Relaxed structures from a DFT study of V on Al's site at the 1/2⟨110⟩ edge dislocation in Al (Fm-3m)

They can include metastable forms and reference structures, such as a clean host or a free molecule. Learned potentials proposed many of the starting structures, and made any amorphous part.

The defect in the dipole's cell (Al743V), relaxed in PBEsol with the first 504 atoms held:
744
Lattice="44.2214 0 0 0.0733 27.8419 2.4589 0 0 9.8355" pbc="T T T"
Al 5.705 1.381 0.748
Al 17.616 1.38 0.744
Al 8.663 1.494 0.717
Al 11.652 1.538 0.703
Al 14.649 1.497 0.713
Al 26.454 0.918 0.82
Al 23.516 1.069 0.798
Al 44.054 1.094 0.795
Al 2.763 1.239 0.775
Al 20.571 1.227 0.774
Al 29.549 7.71 0.784
Al 32.38 7.662 0.786
Al 35.214 7.672 0.785
Al 38.047 7.735 0.78
Al 26.724 7.805 0.781
Al 40.875 7.838 0.775
Al 23.913 7.932 0.781
Al 43.688 7.966 0.775
Al 2.254 8.104 0.787
Al 21.132 8.079 0.795
Al 18.395 8.247 0.841
Al 4.997 8.258 0.827
Al 7.69 8.405 0.917
Al 15.707 8.394 0.939
Al 10.361 8.413 1.019
Al 13.035 8.398 1.031
Al 7.086 3.719 1.524
Al 16.238 3.718 1.517
Al 10.112 3.793 1.476
Al 13.195 3.79 1.47
Al 33.798 3.027 1.644
Al 27.994 3.139 1.628
Al 30.898 3.052 1.641
Al 36.697 3.073 1.636
Al 39.597 3.172 1.621
Al 25.085 3.265 1.61
Al 42.499 3.298 1.605
Al 1.188 3.435 1.587
Al 22.164 3.411 1.589
Al 4.118 3.578 1.564
Al 19.221 3.568 1.561
Al 28.193 10.083 1.593
Al 25.406 10.202 1.598
Al 42.198 10.234 1.595
Al 0.751 10.38 1.605
Al 22.637 10.352 1.61
Al 3.505 10.539 1.625
Al 19.889 10.521 1.634
Al 22.864 17.443 1.628
Al 3.306 17.599 1.646
Al 20.097 17.596 1.641
Al 6.101 17.719 1.649
Al 17.312 17.719 1.646
Al 8.904 17.8 1.65
Al 11.71 17.828 1.65
Al 14.514 17.8 1.649
Al 6.241 10.697 1.658
Al 17.155 10.689 1.668
Al 8.977 10.79 1.696
Al 11.7 10.8 1.716
Al 14.421 10.78 1.704
Al 11.655 6.036 2.095
Al 8.524 6.027 2.199
Al 14.783 6.018 2.173
Al 5.454 5.922 2.335
Al 17.883 5.912 2.322
Al 32.364 5.342 2.441
Al 29.497 5.393 2.436
Al 35.23 5.352 2.439
Al 38.097 5.42 2.431
Al 26.625 5.492 2.425
Al 40.967 5.527 2.42
Al 23.745 5.62 2.411
Al 43.842 5.652 2.407
Al 2.512 5.784 2.388
Al 20.845 5.761 2.386
Al 24.095 12.63 2.425
Al 2.047 12.819 2.445
Al 21.346 12.799 2.448
Al 1.468 26.739 2.443
Al 22.008 26.727 2.445
Al 4.394 26.88 2.424
Al 19.069 26.879 2.423
Al 7.321 27.003 2.404
Al 16.133 27.007 2.401
Al 4.802 12.976 2.467
Al 18.598 12.964 2.473
Al 7.563 13.094 2.491
Al 10.326 13.146 2.512
Al 13.083 13.143 2.515
Al 15.841 13.085 2.497
Al 21.592 19.866 2.459
Al 4.633 19.992 2.464
Al 18.784 19.995 2.46
Al 7.463 20.091 2.46
Al 10.297 20.148 2.455
Al 13.13 20.15 2.454
Al 15.961 20.096 2.456
Al 24.955 26.569 2.469
Al 22.045 1.147 3.245
Al 1.297 1.166 3.244
Al 4.233 1.311 3.221
Al 19.095 1.305 3.219
Al 7.181 1.444 3.191
Al 16.135 1.446 3.186
Al 10.153 1.526 3.166
Al 13.155 1.528 3.164
Al 30.964 7.679 3.245
Al 33.797 7.66 3.245
Al 36.631 7.697 3.241
Al 28.135 7.753 3.241
Al 39.463 7.782 3.236
Al 25.316 7.866 3.239
Al 42.284 7.9 3.233
Al 0.865 8.034 3.237
Al 22.517 8.003 3.244
Al 27.922 0.852 3.29
Al 24.986 0.992 3.268
Al 42.591 1.023 3.263
Al 3.632 8.179 3.261
Al 19.757 8.16 3.271
Al 6.349 8.34 3.325
Al 17.047 8.333 3.343
Al 22.78 15.08 3.26
Al 20.027 15.244 3.281
Al 3.373 15.255 3.282
Al 6.145 15.385 3.292
Al 17.263 15.379 3.293
Al 8.927 15.467 3.3
Al 11.709 15.494 3.305
Al 14.488 15.464 3.302
Al 23.22 22.108 3.301
Al 3.112 22.243 3.283
Al 20.329 22.245 3.282
Al 5.983 22.359 3.272
Al 8.851 22.444 3.263
Al 14.583 22.448 3.261
Al 17.453 22.364 3.269
Al 11.717 22.477 3.258
Al 9.027 8.428 3.433
Al 11.697 8.394 3.499
Al 14.37 8.41 3.452
Al 11.652 3.796 3.923
Al 2.65 3.506 4.036
Al 20.697 3.488 4.035
Al 17.735 3.647 4
Al 5.596 3.651 4.005
Al 8.59 3.769 3.958
Al 14.726 3.768 3.95
Al 32.348 3.03 4.102
Al 35.247 3.042 4.1
Al 29.447 3.089 4.094
Al 38.147 3.118 4.088
Al 26.541 3.199 4.078
Al 41.047 3.233 4.072
Al 23.627 3.337 4.059
Al 43.952 3.366 4.055
Al 26.798 10.138 4.054
Al 24.019 10.274 4.062
Al 43.587 10.305 4.057
Al 21.261 10.434 4.079
Al 2.13 10.458 4.072
Al 4.874 10.62 4.099
Al 18.521 10.609 4.109
Al 15.787 10.747 4.146
Al 7.609 10.757 4.136
Al 21.483 17.522 4.095
Al 4.702 17.663 4.107
Al 18.706 17.662 4.103
Al 7.502 17.765 4.108
Al 10.307 17.821 4.109
Al 13.113 17.821 4.108
Al 15.914 17.766 4.107
Al 24.828 24.307 4.126
Al 1.567 24.467 4.101
Al 21.895 24.46 4.102
Al 4.472 24.598 4.084
Al 18.979 24.6 4.082
Al 7.372 24.71 4.068
Al 16.072 24.715 4.065
Al 10.271 24.779 4.057
Al 13.17 24.782 4.056
Al 10.341 10.801 4.169
Al 13.059 10.794 4.173
Al 10.096 6.039 4.586
Al 13.213 6.032 4.57
Al 6.968 5.985 4.738
Al 16.353 5.978 4.715
Al 19.376 5.836 4.822
Al 3.973 5.853 4.828
Al 11.724 27.094 4.846
Al 33.797 5.339 4.899
Al 28.062 5.438 4.89
Al 30.931 5.361 4.898
Al 36.663 5.38 4.894
Al 39.532 5.47 4.885
Al 25.187 5.554 4.878
Al 42.403 5.588 4.873
Al 1.063 5.718 4.858
Al 22.299 5.689 4.859
Al 25.473 12.552 4.875
Al 0.669 12.738 4.894
Al 22.72 12.714 4.894
Al 3.424 12.899 4.914
Al 19.973 12.884 4.919
Al 6.181 13.042 4.938
Al 17.221 13.032 4.944
Al 22.986 19.793 4.912
Al 3.223 19.931 4.925
Al 20.191 19.933 4.919
Al 6.047 20.046 4.921
Al 17.374 20.05 4.917
Al 8.88 20.126 4.916
Al 14.546 20.129 4.914
Al 11.713 20.156 4.913
Al 23.481 26.648 4.915
Al 44.226 26.667 4.911
Al 2.931 26.811 4.892
Al 20.538 26.804 4.893
Al 5.857 26.946 4.872
Al 17.601 26.947 4.871
Al 8.787 27.05 4.854
Al 14.664 27.054 4.852
Al 8.945 13.128 4.961
Al 14.462 13.121 4.967
Al 11.705 13.151 4.976
Al 8.663 1.494 5.635
Al 11.652 1.538 5.621
Al 14.649 1.497 5.631
Al 26.454 0.919 5.738
Al 23.516 1.069 5.716
Al 44.054 1.094 5.713
Al 2.763 1.239 5.692
Al 20.571 1.227 5.692
Al 5.705 1.381 5.666
Al 17.616 1.38 5.662
Al 29.549 7.71 5.702
Al 32.38 7.662 5.704
Al 35.214 7.672 5.702
Al 38.047 7.735 5.698
Al 26.724 7.805 5.698
Al 40.875 7.838 5.693
Al 23.913 7.932 5.698
Al 43.688 7.966 5.693
Al 2.254 8.104 5.704
Al 21.132 8.079 5.712
Al 4.997 8.258 5.745
Al 24.154 14.994 5.707
Al 1.99 15.178 5.734
Al 21.405 15.164 5.73
Al 4.758 15.325 5.746
Al 18.647 15.317 5.747
Al 21.772 22.178 5.749
Al 4.548 22.304 5.736
Al 18.89 22.308 5.734
Al 7.418 22.407 5.726
Al 16.018 22.412 5.723
Al 10.284 22.468 5.719
Al 13.15 22.47 5.718
Al 18.395 8.247 5.759
Al 7.69 8.405 5.835
Al 7.536 15.433 5.756
Al 15.876 15.428 5.757
Al 10.318 15.488 5.762
Al 13.099 15.486 5.763
Al 10.361 8.413 5.937
Al 13.035 8.397 5.948
Al 15.707 8.394 5.856
Al 7.086 3.719 6.442
Al 16.238 3.718 6.435
Al 10.112 3.792 6.393
Al 13.195 3.789 6.388
Al 27.994 3.139 6.546
Al 39.597 3.172 6.539
Al 25.085 3.265 6.528
Al 42.499 3.298 6.522
Al 1.188 3.435 6.505
Al 22.164 3.411 6.507
Al 4.118 3.578 6.481
Al 19.221 3.568 6.479
Al 28.193 10.083 6.511
Al 25.406 10.202 6.516
Al 42.198 10.234 6.512
Al 0.751 10.38 6.522
Al 22.637 10.352 6.528
Al 3.505 10.539 6.543
Al 22.864 17.443 6.545
Al 20.435 24.532 6.55
Al 5.922 24.658 6.534
Al 17.525 24.662 6.532
Al 8.822 24.752 6.52
Al 11.72 24.79 6.514
Al 14.621 24.756 6.518
Al 33.798 3.027 6.561
Al 30.898 3.052 6.558
Al 36.697 3.073 6.554
Al 19.889 10.521 6.552
Al 6.241 10.697 6.576
Al 17.155 10.689 6.586
Al 8.977 10.79 6.614
Al 11.7 10.8 6.634
Al 14.421 10.78 6.622
Al 3.306 17.599 6.564
Al 20.097 17.596 6.559
Al 6.101 17.719 6.567
Al 17.312 17.719 6.564
Al 8.904 17.8 6.567
Al 11.71 17.828 6.567
Al 14.514 17.8 6.566
Al 23.359 24.385 6.572
Al 3.02 24.534 6.551
Al 11.655 6.036 7.013
Al 8.525 6.027 7.116
Al 14.782 6.018 7.09
Al 17.883 5.912 7.24
Al 38.097 5.42 7.349
Al 26.625 5.492 7.343
Al 40.967 5.527 7.338
Al 23.745 5.62 7.328
Al 43.842 5.652 7.325
Al 2.512 5.784 7.306
Al 20.845 5.761 7.304
Al 5.454 5.922 7.253
Al 24.095 12.63 7.343
Al 4.394 26.88 7.342
Al 19.069 26.879 7.341
Al 7.321 27.003 7.321
Al 16.133 27.007 7.319
Al 10.255 27.081 7.307
Al 13.195 27.084 7.307
Al 32.364 5.342 7.358
Al 29.497 5.393 7.354
Al 35.23 5.352 7.356
Al 2.047 12.819 7.362
Al 21.346 12.799 7.365
Al 4.802 12.976 7.385
Al 18.598 12.964 7.391
Al 7.563 13.094 7.408
Al 10.326 13.146 7.43
Al 13.083 13.143 7.433
Al 15.841 13.085 7.415
Al 21.592 19.866 7.376
Al 4.633 19.992 7.382
Al 18.784 19.995 7.377
Al 7.463 20.091 7.377
Al 10.297 20.148 7.373
Al 13.13 20.15 7.372
Al 15.961 20.096 7.374
Al 24.955 26.569 7.387
Al 1.468 26.739 7.361
Al 22.008 26.727 7.363
Al 4.233 1.311 8.139
Al 19.095 1.305 8.136
Al 7.181 1.444 8.108
Al 16.135 1.446 8.104
Al 10.153 1.526 8.083
Al 13.154 1.528 8.081
Al 27.922 0.852 8.207
Al 24.986 0.992 8.185
Al 42.591 1.023 8.18
Al 22.045 1.147 8.163
Al 1.297 1.166 8.161
Al 30.964 7.68 8.162
Al 33.797 7.66 8.162
Al 36.631 7.697 8.159
Al 28.135 7.753 8.158
Al 39.463 7.782 8.153
Al 25.316 7.866 8.156
Al 42.284 7.9 8.15
Al 0.865 8.034 8.155
Al 22.518 8.003 8.161
Al 3.632 8.179 8.178
Al 19.757 8.159 8.188
Al 6.349 8.34 8.242
Al 22.78 15.08 8.178
Al 20.027 15.244 8.198
Al 3.373 15.255 8.199
Al 6.145 15.385 8.21
Al 17.263 15.379 8.211
Al 8.927 15.467 8.218
Al 11.709 15.494 8.223
Al 14.488 15.464 8.22
Al 23.22 22.108 8.219
Al 3.112 22.243 8.201
Al 20.329 22.245 8.2
Al 5.983 22.359 8.19
Al 8.851 22.444 8.18
Al 14.583 22.448 8.178
Al 17.453 22.364 8.187
Al 11.717 22.477 8.176
Al 17.047 8.334 8.26
Al 9.026 8.428 8.35
Al 11.697 8.394 8.416
Al 14.37 8.41 8.369
Al 11.652 3.796 8.841
Al 17.735 3.647 8.917
Al 5.597 3.651 8.922
Al 8.59 3.769 8.875
Al 14.726 3.768 8.867
Al 32.348 3.03 9.02
Al 35.247 3.042 9.017
Al 29.447 3.089 9.011
Al 38.147 3.118 9.005
Al 26.541 3.199 8.996
Al 41.047 3.233 8.989
Al 23.627 3.337 8.976
Al 43.952 3.366 8.972
Al 2.649 3.506 8.953
Al 20.697 3.488 8.953
Al 26.798 10.138 8.971
Al 24.019 10.274 8.979
Al 43.587 10.305 8.975
Al 21.261 10.434 8.996
Al 2.13 10.458 8.99
Al 4.874 10.62 9.017
Al 18.522 10.609 9.026
Al 21.483 17.522 9.012
Al 4.702 17.663 9.024
Al 18.706 17.662 9.021
Al 7.502 17.765 9.025
Al 10.307 17.821 9.026
Al 13.113 17.821 9.025
Al 15.914 17.766 9.024
Al 24.828 24.307 9.044
Al 1.567 24.467 9.018
Al 21.895 24.46 9.019
Al 4.472 24.598 9.001
Al 18.979 24.6 8.999
Al 7.372 24.71 8.985
Al 16.072 24.715 8.983
Al 10.271 24.779 8.975
Al 13.17 24.782 8.974
Al 15.787 10.747 9.063
Al 7.609 10.757 9.053
Al 10.341 10.801 9.086
Al 13.059 10.794 9.09
Al 10.095 6.039 9.503
Al 13.213 6.032 9.488
Al 16.352 5.978 9.631
Al 19.376 5.836 9.739
Al 3.973 5.853 9.745
Al 6.968 5.985 9.654
Al 33.797 5.339 9.816
Al 28.062 5.438 9.807
Al 30.931 5.361 9.815
Al 36.663 5.38 9.811
Al 39.532 5.47 9.802
Al 25.187 5.554 9.795
Al 42.403 5.588 9.79
Al 1.063 5.718 9.775
Al 22.299 5.689 9.777
Al 25.473 12.552 9.792
Al 0.669 12.738 9.811
Al 22.72 12.714 9.812
Al 3.424 12.899 9.832
Al 19.973 12.884 9.837
Al 22.986 19.793 9.829
Al 3.223 19.932 9.842
Al 20.191 19.933 9.836
Al 6.047 20.046 9.838
Al 17.374 20.05 9.834
Al 8.88 20.126 9.833
Al 14.546 20.129 9.831
Al 11.713 20.156 9.83
Al 23.481 26.648 9.833
Al 44.226 26.667 9.828
Al 2.931 26.811 9.81
Al 20.538 26.804 9.81
Al 5.857 26.946 9.79
Al 17.601 26.948 9.788
Al 8.787 27.05 9.771
Al 11.724 27.094 9.764
Al 14.664 27.054 9.77
Al 6.181 13.042 9.855
Al 17.221 13.032 9.861
Al 8.945 13.128 9.878
Al 14.462 13.122 9.884
Al 11.705 13.151 9.893
Al 24.154 14.994 10.624
Al 21.405 15.164 10.648
Al 7.418 22.407 10.643
Al 16.018 22.412 10.64
Al 10.284 22.468 10.636
Al 13.15 22.47 10.635
Al 1.99 15.178 10.651
Al 4.758 15.325 10.664
Al 18.647 15.317 10.664
Al 7.536 15.433 10.673
Al 15.876 15.428 10.674
Al 10.318 15.488 10.68
Al 13.099 15.486 10.681
Al 21.772 22.178 10.667
Al 4.548 22.304 10.654
Al 18.89 22.308 10.651
Al 17.525 24.662 11.449
Al 8.822 24.751 11.437
Al 11.72 24.79 11.431
Al 14.621 24.756 11.435
Al 23.359 24.385 11.489
Al 3.02 24.534 11.468
Al 20.435 24.532 11.468
Al 5.922 24.658 11.452
Al 10.255 27.081 12.225
Al 13.195 27.084 12.224
Al 35.267 0.731 0.849
Al 29.393 0.793 0.841
Al 38.196 0.822 0.833
Al 41.124 0.949 0.814
Al 32.33 0.727 0.854
Al 31.099 17.034 1.538
Al 33.822 17.112 1.515
Al 36.506 17.116 1.538
Al 30.996 10.014 1.589
Al 33.8 9.991 1.59
Al 36.599 10.026 1.59
Al 39.402 10.115 1.59
Al 28.357 17.117 1.572
Al 39.246 17.135 1.589
Al 25.614 17.274 1.605
Al 41.988 17.303 1.62
Al 0.529 17.455 1.637
Al 32.512 19.433 2.217
V 35.147 19.442 2.215
Al 29.819 19.411 2.301
Al 37.768 19.421 2.338
Al 32.413 12.334 2.392
Al 29.63 12.377 2.397
Al 35.186 12.368 2.39
Al 37.96 12.403 2.401
Al 26.856 12.483 2.408
Al 40.743 12.507 2.411
Al 43.511 12.658 2.425
Al 27.115 19.548 2.397
Al 40.478 19.58 2.421
Al 24.376 19.716 2.444
Al 43.243 19.732 2.458
Al 1.816 19.868 2.465
Al 30.885 26.303 2.527
Al 33.866 26.266 2.545
Al 36.863 26.312 2.523
Al 27.912 26.417 2.499
Al 39.808 26.439 2.485
Al 42.755 26.593 2.461
Al 31.039 14.685 3.189
Al 33.802 14.716 3.176
Al 36.551 14.746 3.193
Al 28.281 14.768 3.21
Al 39.325 14.783 3.222
Al 25.528 14.913 3.235
Al 42.078 14.935 3.244
Al 30.862 0.749 3.31
Al 33.802 0.72 3.311
Al 36.731 0.773 3.301
Al 39.66 0.88 3.283
Al 0.611 15.099 3.266
Al 26.145 21.959 3.345
Al 41.548 21.976 3.322
Al 0.235 22.115 3.296
Al 38.616 21.839 3.396
Al 29.177 21.824 3.454
Al 35.394 21.724 3.595
Al 32.239 21.794 3.62
Al 35.152 17.119 3.92
Al 29.593 10.04 4.049
Al 32.395 9.991 4.048
Al 35.199 10 4.046
Al 38.004 10.061 4.049
Al 40.802 10.168 4.05
Al 32.424 17.011 3.982
Al 29.707 17.05 4.015
Al 37.911 17.057 4.026
Al 26.979 17.189 4.047
Al 40.633 17.209 4.067
Al 24.24 17.36 4.077
Al 43.371 17.381 4.087
Al 1.916 17.53 4.101
Al 39.918 24.182 4.147
Al 42.868 24.325 4.12
Al 33.876 23.991 4.246
Al 36.928 24.012 4.185
Al 30.79 24.056 4.221
Al 27.795 24.15 4.163
Al 33.808 19.469 4.584
Al 31.141 19.392 4.71
Al 36.46 19.404 4.673
Al 33.798 12.323 4.843
Al 36.576 12.358 4.847
Al 28.461 19.466 4.809
Al 39.132 19.482 4.846
Al 31.018 12.345 4.854
Al 28.24 12.423 4.863
Al 39.356 12.446 4.865
Al 42.13 12.579 4.877
Al 25.747 19.634 4.887
Al 41.86 19.658 4.897
Al 0.417 19.801 4.924
Al 26.43 26.491 4.944
Al 41.29 26.522 4.934
Al 32.373 26.28 5.002
Al 35.374 26.279 4.985
Al 29.387 26.361 4.981
Al 38.334 26.375 4.965
Al 32.419 14.664 5.639
Al 35.176 14.672 5.631
Al 41.127 0.95 5.73
Al 29.656 14.715 5.66
Al 37.941 14.729 5.667
Al 26.9 14.834 5.683
Al 40.705 14.855 5.695
Al 43.456 15.018 5.715
Al 32.331 0.724 5.771
Al 35.267 0.739 5.766
Al 29.391 0.793 5.76
Al 38.198 0.822 5.751
Al 27.651 21.886 5.849
Al 40.065 21.907 5.824
Al 24.675 22.035 5.777
Al 43 22.047 5.764
Al 1.673 22.18 5.751
Al 37.022 21.778 5.937
Al 30.727 21.788 6.021
Al 33.86 21.773 6.074
Al 33.801 17.023 6.379
Al 36.519 17.041 6.403
Al 30.994 10.009 6.508
Al 33.799 9.992 6.506
Al 36.601 10.027 6.507
Al 39.404 10.109 6.508
Al 31.079 17.023 6.457
Al 28.349 17.114 6.491
Al 39.26 17.131 6.508
Al 25.612 17.274 6.523
Al 41.992 17.302 6.538
Al 0.529 17.456 6.554
Al 38.428 24.102 6.626
Al 26.31 24.227 6.601
Al 41.395 24.253 6.589
Al 0.108 24.397 6.567
Al 32.34 24.012 6.699
Al 35.422 24.021 6.685
Al 29.298 24.083 6.661
Al 32.473 19.409 7.126
Al 35.133 19.385 7.144
Al 29.802 19.411 7.221
Al 32.408 12.324 7.31
Al 35.187 12.338 7.306
Al 29.629 12.377 7.317
Al 37.966 12.391 7.319
Al 26.856 12.483 7.328
Al 40.744 12.507 7.329
Al 43.511 12.658 7.345
Al 37.796 19.412 7.266
Al 27.111 19.548 7.318
Al 40.49 19.581 7.34
Al 24.374 19.717 7.362
Al 43.245 19.729 7.374
Al 1.816 19.868 7.384
Al 36.859 26.325 7.44
Al 27.911 26.417 7.423
Al 39.815 26.444 7.408
Al 42.759 26.593 7.38
Al 30.882 26.303 7.458
Al 33.877 26.27 7.455
Al 31.042 14.686 8.106
Al 33.797 14.658 8.09
Al 36.559 14.686 8.106
Al 28.281 14.772 8.131
Al 39.32 14.788 8.139
Al 33.799 0.718 8.231
Al 30.86 0.75 8.224
Al 36.73 0.771 8.221
Al 39.663 0.882 8.201
Al 25.528 14.913 8.153
Al 42.076 14.939 8.164
Al 0.61 15.101 8.183
Al 41.545 21.98 8.241
Al 0.23 22.116 8.215
Al 26.149 21.961 8.259
Al 29.196 21.817 8.396
Al 35.473 21.779 8.434
Al 38.519 21.829 8.355
Al 32.382 21.748 8.546
Al 35.161 16.99 8.837
Al 32.458 17.014 8.896
Al 29.727 17.059 8.935
Al 37.875 17.064 8.937
Al 29.593 10.041 8.968
Al 32.397 9.997 8.967
Al 35.2 10.001 8.966
Al 38.002 10.066 8.968
Al 40.802 10.168 8.969
Al 26.987 17.191 8.968
Al 40.614 17.217 8.985
Al 24.241 17.359 8.993
Al 43.364 17.381 9.008
Al 1.915 17.53 9.019
Al 42.869 24.328 9.035
Al 30.833 24.012 9.145
Al 36.923 24.046 9.129
Al 27.797 24.146 9.085
Al 39.911 24.165 9.07
Al 33.905 24.001 9.158
Al 31.142 19.398 9.619
Al 33.827 19.375 9.626
Al 36.449 19.361 9.689
Al 28.465 19.466 9.739
Al 33.801 12.333 9.768
Al 28.243 12.426 9.781
Al 31.021 12.353 9.774
Al 36.571 12.368 9.774
Al 39.353 12.452 9.785
Al 42.127 12.582 9.795
Al 39.138 19.491 9.758
Al 25.748 19.632 9.801
Al 41.859 19.658 9.825
Al 0.416 19.801 9.839
Al 41.285 26.516 9.85
Al 29.4 26.345 9.897
Al 32.384 26.27 9.914
Al 35.369 26.288 9.908
Al 38.337 26.378 9.882
Al 26.431 26.491 9.86
Al 29.666 14.724 10.575
Al 32.425 14.679 10.561
Al 35.176 14.728 10.567
Al 37.933 14.741 10.59
Al 26.904 14.837 10.598
Al 40.696 14.86 10.608
Al 43.453 15.02 10.632
Al 40.064 21.9 10.73
Al 24.675 22.033 10.694
Al 43.001 22.05 10.684
Al 1.675 22.179 10.665
Al 27.638 21.887 10.765
Al 36.87 21.741 10.942
Al 30.783 21.773 10.934
Al 33.936 21.721 11.009
Al 38.414 24.075 11.541
Al 26.304 24.23 11.52
Al 41.397 24.252 11.507
Al 0.108 24.397 11.485
Al 32.37 23.99 11.615
Al 35.397 24.033 11.607
Al 29.298 24.075 11.565
